Relaxed structures from a DFT study of SiF3N(CH3)2 adsorbed on Si-terminated TaSi2(10-12)

They can include metastable forms and reference structures, such as a clean host or a free molecule. Learned potentials proposed many of the starting structures, and made any amorphous part.

A slab (C2F3H6NSi61Ta27), relaxed in rev-vdW-DF2 with the first 45 atoms held:
100
Lattice="14.3049 0 0 -4.6427 10.6756 0 0 0 25" pbc="T T F"
Si 10.787 1.638 6
Si 6.519 2.264 6.038
Si -0.298 5.197 6
Si 9.74 5.822 6.038
Si 2.923 8.755 6
Si -1.344 9.381 6.038
Si 13.721 0.529 6.488
Si 2.636 4.087 6.488
Si 5.857 7.646 6.488
Ta 8.317 0.564 6.88
Si 4.068 1.101 6.86
Ta 11.538 4.123 6.88
Si 7.289 4.66 6.86
Ta 0.454 7.681 6.88
Si 10.509 8.218 6.86
Ta 0.257 3.004 7.31
Ta 3.478 6.563 7.31
Ta 6.698 10.121 7.31
Ta 1.67 0.107 7.74
Ta 4.891 3.665 7.74
Ta 8.112 7.224 7.74
Si 9.069 3.049 7.759
Si -2.015 6.607 7.759
Si 1.205 10.166 7.759
Si 12.182 1.921 8.132
Si 1.098 5.48 8.132
Si 4.319 9.038 8.132
Si 6.761 2.045 8.581
Si 2.493 2.671 8.62
Si 9.981 5.604 8.581
Si 5.714 6.229 8.62
Si -1.103 9.162 8.581
Si 8.935 9.788 8.62
Si 9.695 0.936 9.069
Si -1.389 4.494 9.069
Si 1.831 8.053 9.069
Si 0.042 1.508 9.442
Si 3.263 5.067 9.442
Si 6.483 8.625 9.442
Ta 4.291 0.971 9.461
Ta 7.512 4.53 9.461
Ta 10.733 8.088 9.461
Ta 10.536 3.411 9.891
Ta -0.548 6.97 9.891
Ta 2.672 10.528 9.891
Ta 11.949 0.515 10.302
Si 5.048 3.44 10.311
Ta 0.868 4.08 10.306
Si 8.27 7.002 10.313
Ta 4.087 7.627 10.301
Si -2.818 10.559 10.313
Si 8.18 2.325 10.697
Si 11.401 5.883 10.696
Si 0.31 9.444 10.696
Si 12.777 3.086 11.173
Si 1.693 6.643 11.162
Si 4.915 10.198 11.171
Si 2.699 2.46 11.265
Si 5.923 6.017 11.261
Si 9.143 9.576 11.259
Si 5.652 1.353 11.713
Si 8.869 4.92 11.716
Si -2.21 8.478 11.72
Ta 0.287 1.412 12.025
Ta 3.507 4.972 12.025
Ta 6.73 8.527 12.027
Si 10.405 1.926 12.21
Si -0.695 5.481 12.201
Si 2.539 9.045 12.202
Ta 3.324 0.23 12.388
Ta 6.546 3.787 12.384
Ta 9.769 7.348 12.388
Ta 7.913 0.914 12.838
Ta 11.134 4.476 12.839
Ta 0.068 8.023 12.823
Si 12.211 0.263 12.943
Si 1.116 3.858 12.926
Si 4.335 7.395 12.937
Si 4.175 2.662 13.227
Si 7.374 6.225 13.241
Si -3.708 9.789 13.236
Si 12.753 2.635 13.573
Si 8.866 3.313 13.62
Si 1.737 6.241 13.621
Si -2.207 6.872 13.627
Si 4.911 9.778 13.573
Si 1.005 10.418 13.621
H 3.164 4.034 15.579
H 0.776 4.034 15.765
H 4.108 5.508 15.892
H -0.126 5.553 16.018
N 1.994 5.748 15.97
C 3.218 4.941 16.199
F 3.269 8.147 16.168
C 0.766 4.985 16.318
F 0.691 8.082 16.549
Si 2.055 7.313 16.735
H 3.311 4.646 17.258
H 0.723 4.767 17.399
F 2.295 7.141 18.295

A slab (C2F3H6NSi61Ta27), relaxed in rev-vdW-DF2 with the first 45 atoms held:
100
Lattice="14.3049 0 0 -4.6427 10.6756 0 0 0 25" pbc="T T F"
Si 10.787 1.638 6
Si 6.519 2.264 6.038
Si -0.298 5.197 6
Si 9.74 5.822 6.038
Si 2.923 8.755 6
Si -1.344 9.381 6.038
Si 13.721 0.529 6.488
Si 2.636 4.087 6.488
Si 5.857 7.646 6.488
Ta 8.317 0.564 6.88
Si 4.068 1.101 6.86
Ta 11.538 4.123 6.88
Si 7.289 4.66 6.86
Ta 0.454 7.681 6.88
Si 10.509 8.218 6.86
Ta 0.257 3.004 7.31
Ta 3.478 6.563 7.31
Ta 6.698 10.121 7.31
Ta 1.67 0.107 7.74
Ta 4.891 3.665 7.74
Ta 8.112 7.224 7.74
Si 9.069 3.049 7.759
Si -2.015 6.607 7.759
Si 1.205 10.166 7.759
Si 12.182 1.921 8.132
Si 1.098 5.48 8.132
Si 4.319 9.038 8.132
Si 6.761 2.045 8.581
Si 2.493 2.671 8.62
Si 9.981 5.604 8.581
Si 5.714 6.229 8.62
Si -1.103 9.162 8.581
Si 8.935 9.788 8.62
Si 9.695 0.936 9.069
Si -1.389 4.494 9.069
Si 1.831 8.053 9.069
Si 0.042 1.508 9.442
Si 3.263 5.067 9.442
Si 6.483 8.625 9.442
Ta 4.291 0.971 9.461
Ta 7.512 4.53 9.461
Ta 10.733 8.088 9.461
Ta 10.536 3.411 9.891
Ta -0.548 6.97 9.891
Ta 2.672 10.528 9.891
Ta 11.951 0.52 10.307
Si 5.048 3.443 10.312
Ta 0.866 4.07 10.301
Si 8.266 7.001 10.312
Ta 4.085 7.632 10.303
Si -2.814 10.556 10.311
Si 8.18 2.324 10.696
Si 11.395 5.884 10.693
Si 0.317 9.442 10.697
Si 12.778 3.079 11.159
Si 1.694 6.641 11.174
Si 4.914 10.203 11.174
Si 2.701 2.458 11.262
Si 5.921 6.018 11.261
Si 9.136 9.577 11.267
Si 5.649 1.36 11.713
Si 8.873 4.92 11.716
Si -2.211 8.469 11.711
Ta 0.288 1.411 12.022
Ta 3.508 4.968 12.027
Ta 6.729 8.529 12.025
Si 10.391 1.923 12.201
Si -0.685 5.488 12.2
Si 2.54 9.044 12.214
Ta 3.326 0.228 12.384
Ta 6.548 3.789 12.388
Ta 9.766 7.346 12.385
Ta 7.912 0.917 12.84
Ta 11.15 4.465 12.82
Ta 0.048 8.031 12.841
Si 12.197 0.305 12.942
Si 1.108 3.839 12.939
Si 4.347 7.386 12.943
Si 4.158 2.668 13.237
Si 7.379 6.23 13.237
Si -3.691 9.78 13.222
Si 12.841 2.697 13.608
Si 8.877 3.317 13.623
Si 1.688 6.215 13.578
Si -2.22 6.859 13.623
Si 4.907 9.767 13.576
Si 1.001 10.434 13.622
H 11.02 2.847 15.931
H -1.539 4.582 15.865
F 1.39 1.725 15.956
N 13.101 2.507 16.061
F 9.192 10.579 16.131
H 11.473 1.137 16.157
H 0.163 4.137 16.156
C -0.876 3.905 16.43
C 11.711 2.167 16.456
Si -0.017 1.353 16.567
H 11.569 2.282 17.544
H -1.022 4.074 17.509
F 0.143 1.343 18.146

A slab (C2F3H6NSi61Ta27), relaxed in rev-vdW-DF2 with the first 45 atoms held:
100
Lattice="14.3049 0 0 -4.6427 10.6756 0 0 0 25" pbc="T T F"
Si 10.787 1.638 6
Si 6.519 2.264 6.038
Si -0.298 5.197 6
Si 9.74 5.822 6.038
Si 2.923 8.755 6
Si -1.344 9.381 6.038
Si 13.721 0.529 6.488
Si 2.636 4.087 6.488
Si 5.857 7.646 6.488
Ta 8.317 0.564 6.88
Si 4.068 1.101 6.86
Ta 11.538 4.123 6.88
Si 7.289 4.66 6.86
Ta 0.454 7.681 6.88
Si 10.509 8.218 6.86
Ta 0.257 3.004 7.31
Ta 3.478 6.563 7.31
Ta 6.698 10.121 7.31
Ta 1.67 0.107 7.74
Ta 4.891 3.665 7.74
Ta 8.112 7.224 7.74
Si 9.069 3.049 7.759
Si -2.015 6.607 7.759
Si 1.205 10.166 7.759
Si 12.182 1.921 8.132
Si 1.098 5.48 8.132
Si 4.319 9.038 8.132
Si 6.761 2.045 8.581
Si 2.493 2.671 8.62
Si 9.981 5.604 8.581
Si 5.714 6.229 8.62
Si -1.103 9.162 8.581
Si 8.935 9.788 8.62
Si 9.695 0.936 9.069
Si -1.389 4.494 9.069
Si 1.831 8.053 9.069
Si 0.042 1.508 9.442
Si 3.263 5.067 9.442
Si 6.483 8.625 9.442
Ta 4.291 0.971 9.461
Ta 7.512 4.53 9.461
Ta 10.733 8.088 9.461
Ta 10.536 3.411 9.891
Ta -0.548 6.97 9.891
Ta 2.672 10.528 9.891
Ta 11.949 0.514 10.302
Si 5.047 3.441 10.313
Ta 0.865 4.073 10.3
Si 8.268 7.001 10.313
Ta 4.086 7.632 10.301
Si -2.818 10.559 10.312
Si 8.179 2.326 10.697
Si 11.399 5.884 10.698
Si 0.315 9.442 10.695
Si 12.777 3.083 11.174
Si 1.693 6.64 11.169
Si 4.915 10.201 11.174
Si 2.699 2.458 11.257
Si 5.922 6.018 11.26
Si 9.143 9.577 11.264
Si 5.65 1.36 11.71
Si 8.868 4.919 11.715
Si -2.216 8.477 11.714
Ta 0.288 1.411 12.024
Ta 3.507 4.969 12.022
Ta 6.728 8.526 12.024
Si 10.403 1.926 12.212
Si -0.681 5.484 12.212
Si 2.542 9.041 12.206
Ta 3.325 0.23 12.385
Ta 6.544 3.787 12.387
Ta 9.765 7.347 12.388
Ta 7.913 0.913 12.838
Ta 11.134 4.473 12.841
Ta 0.049 8.031 12.838
Si 12.209 0.269 12.943
Si 1.127 3.827 12.938
Si 4.345 7.378 12.944
Si 4.149 2.671 13.241
Si 7.373 6.224 13.243
Si -3.702 9.785 13.242
Si 12.775 2.654 13.578
Si 8.866 3.313 13.621
Si 1.691 6.217 13.57
Si -2.218 6.874 13.622
Si 4.895 9.756 13.576
Si 1.004 10.425 13.611
H 5.909 1.936 15.936
H 3.827 0.595 15.958
F 3.768 5.276 16.119
F 1.615 3.834 16.265
H 5.853 3.643 16.434
H 2.321 1.332 16.549
N 3.999 2.622 16.507
C 3.408 1.297 16.7
C 5.456 2.642 16.653
Si 3.096 4.015 16.815
H 3.619 0.9 17.709
H 5.769 2.347 17.672
F 2.943 4.406 18.351

A slab (C2F3H6NSi61Ta27), relaxed in rev-vdW-DF2 with the first 45 atoms held:
100
Lattice="14.3049 0 0 -4.6427 10.6756 0 0 0 25" pbc="T T F"
Si 10.787 1.638 6
Si 6.519 2.264 6.038
Si -0.298 5.197 6
Si 9.74 5.822 6.038
Si 2.923 8.755 6
Si -1.344 9.381 6.038
Si 13.721 0.529 6.488
Si 2.636 4.087 6.488
Si 5.857 7.646 6.488
Ta 8.317 0.564 6.88
Si 4.068 1.101 6.86
Ta 11.538 4.123 6.88
Si 7.289 4.66 6.86
Ta 0.454 7.681 6.88
Si 10.509 8.218 6.86
Ta 0.257 3.004 7.31
Ta 3.478 6.563 7.31
Ta 6.698 10.121 7.31
Ta 1.67 0.107 7.74
Ta 4.891 3.665 7.74
Ta 8.112 7.224 7.74
Si 9.069 3.049 7.759
Si -2.015 6.607 7.759
Si 1.205 10.166 7.759
Si 12.182 1.921 8.132
Si 1.098 5.48 8.132
Si 4.319 9.038 8.132
Si 6.761 2.045 8.581
Si 2.493 2.671 8.62
Si 9.981 5.604 8.581
Si 5.714 6.229 8.62
Si -1.103 9.162 8.581
Si 8.935 9.788 8.62
Si 9.695 0.936 9.069
Si -1.389 4.494 9.069
Si 1.831 8.053 9.069
Si 0.042 1.508 9.442
Si 3.263 5.067 9.442
Si 6.483 8.625 9.442
Ta 4.291 0.971 9.461
Ta 7.512 4.53 9.461
Ta 10.733 8.088 9.461
Ta 10.536 3.411 9.891
Ta -0.548 6.97 9.891
Ta 2.672 10.528 9.891
Ta 11.949 0.515 10.303
Si 5.048 3.44 10.311
Ta 0.867 4.078 10.306
Si 8.269 7.001 10.313
Ta 4.087 7.628 10.3
Si -2.818 10.559 10.313
Si 8.179 2.325 10.697
Si 11.4 5.883 10.696
Si 0.311 9.444 10.696
Si 12.777 3.086 11.174
Si 1.693 6.641 11.164
Si 4.914 10.199 11.175
Si 2.699 2.461 11.265
Si 5.923 6.016 11.259
Si 9.143 9.576 11.259
Si 5.651 1.354 11.713
Si 8.869 4.92 11.716
Si -2.211 8.479 11.718
Ta 0.288 1.412 12.025
Ta 3.509 4.972 12.023
Ta 6.729 8.526 12.026
Si 10.404 1.926 12.211
Si -0.695 5.484 12.201
Si 2.538 9.044 12.203
Ta 3.323 0.23 12.388
Ta 6.546 3.787 12.385
Ta 9.768 7.348 12.389
Ta 7.913 0.913 12.84
Ta 11.133 4.476 12.84
Ta 0.065 8.024 12.823
Si 12.211 0.261 12.944
Si 1.113 3.859 12.932
Si 4.337 7.39 12.937
Si 4.175 2.665 13.227
Si 7.372 6.226 13.24
Si -3.708 9.789 13.237
Si 12.752 2.634 13.574
Si 8.866 3.313 13.621
Si 1.738 6.241 13.61
Si -2.209 6.875 13.625
Si 4.901 9.766 13.577
Si 1.004 10.42 13.621
H 2.377 3.657 15.582
H 0.152 4.59 15.761
H 3.811 4.654 15.93
N 1.945 5.662 16.08
C 2.776 4.448 16.236
H -0.081 6.296 16.209
F 4.069 7.333 16.281
C 0.524 5.4 16.408
F 1.684 8.331 16.526
Si 2.603 7.08 16.819
H 2.763 4.082 17.277
H 0.404 5.097 17.462
F 2.703 6.921 18.395

A slab (C2F3H6NSi61Ta27), relaxed in rev-vdW-DF2 with the first 45 atoms held:
100
Lattice="14.3049 0 0 -4.6427 10.6756 0 0 0 25" pbc="T T F"
Si 10.787 1.638 6
Si 6.519 2.264 6.038
Si -0.298 5.197 6
Si 9.74 5.822 6.038
Si 2.923 8.755 6
Si -1.344 9.381 6.038
Si 13.721 0.529 6.488
Si 2.636 4.087 6.488
Si 5.857 7.646 6.488
Ta 8.317 0.564 6.88
Si 4.068 1.101 6.86
Ta 11.538 4.123 6.88
Si 7.289 4.66 6.86
Ta 0.454 7.681 6.88
Si 10.509 8.218 6.86
Ta 0.257 3.004 7.31
Ta 3.478 6.563 7.31
Ta 6.698 10.121 7.31
Ta 1.67 0.107 7.74
Ta 4.891 3.665 7.74
Ta 8.112 7.224 7.74
Si 9.069 3.049 7.759
Si -2.015 6.607 7.759
Si 1.205 10.166 7.759
Si 12.182 1.921 8.132
Si 1.098 5.48 8.132
Si 4.319 9.038 8.132
Si 6.761 2.045 8.581
Si 2.493 2.671 8.62
Si 9.981 5.604 8.581
Si 5.714 6.229 8.62
Si -1.103 9.162 8.581
Si 8.935 9.788 8.62
Si 9.695 0.936 9.069
Si -1.389 4.494 9.069
Si 1.831 8.053 9.069
Si 0.042 1.508 9.442
Si 3.263 5.067 9.442
Si 6.483 8.625 9.442
Ta 4.291 0.971 9.461
Ta 7.512 4.53 9.461
Ta 10.733 8.088 9.461
Ta 10.536 3.411 9.891
Ta -0.548 6.97 9.891
Ta 2.672 10.528 9.891
Ta 11.95 0.51 10.299
Si 5.046 3.442 10.313
Ta 0.865 4.074 10.302
Si 8.27 6.998 10.311
Ta 4.088 7.636 10.305
Si -2.814 10.56 10.312
Si 8.175 2.325 10.695
Si 11.4 5.884 10.697
Si 0.317 9.442 10.697
Si 12.778 3.083 11.172
Si 1.693 6.643 11.173
Si 4.912 10.196 11.163
Si 2.701 2.459 11.261
Si 5.919 6.019 11.268
Si 9.145 9.575 11.26
Si 5.653 1.36 11.718
Si 8.868 4.914 11.719
Si -2.216 8.479 11.717
Ta 0.287 1.41 12.027
Ta 3.509 4.971 12.025
Ta 6.731 8.528 12.018
Si 10.398 1.932 12.2
Si -0.679 5.486 12.213
Si 2.527 9.041 12.201
Ta 3.328 0.23 12.389
Ta 6.544 3.787 12.388
Ta 9.766 7.346 12.385
Ta 7.93 0.905 12.826
Ta 11.132 4.473 12.841
Ta 0.049 8.034 12.839
Si 12.191 0.287 12.928
Si 1.127 3.832 12.942
Si 4.335 7.423 12.938
Si 4.158 2.671 13.236
Si 7.384 6.225 13.237
Si -3.711 9.785 13.241
Si 12.782 2.667 13.577
Si 8.866 3.299 13.626
Si 1.695 6.219 13.578
Si -2.219 6.873 13.622
Si 4.982 9.81 13.611
Si 1.016 10.434 13.627
H 7.68 9.796 15.563
H 7.162 8.112 15.795
H 10.73 0.952 15.854
N 5.639 9.572 16.068
F 4.788 7.006 16.232
C 7.05 9.135 16.178
H 9.065 0.614 16.378
F 3.022 8.905 16.351
C 10.112 0.304 16.497
Si 4.489 8.472 16.744
H 7.403 9.182 17.223
H 10.423 0.441 17.547
F 4.566 8.447 18.329
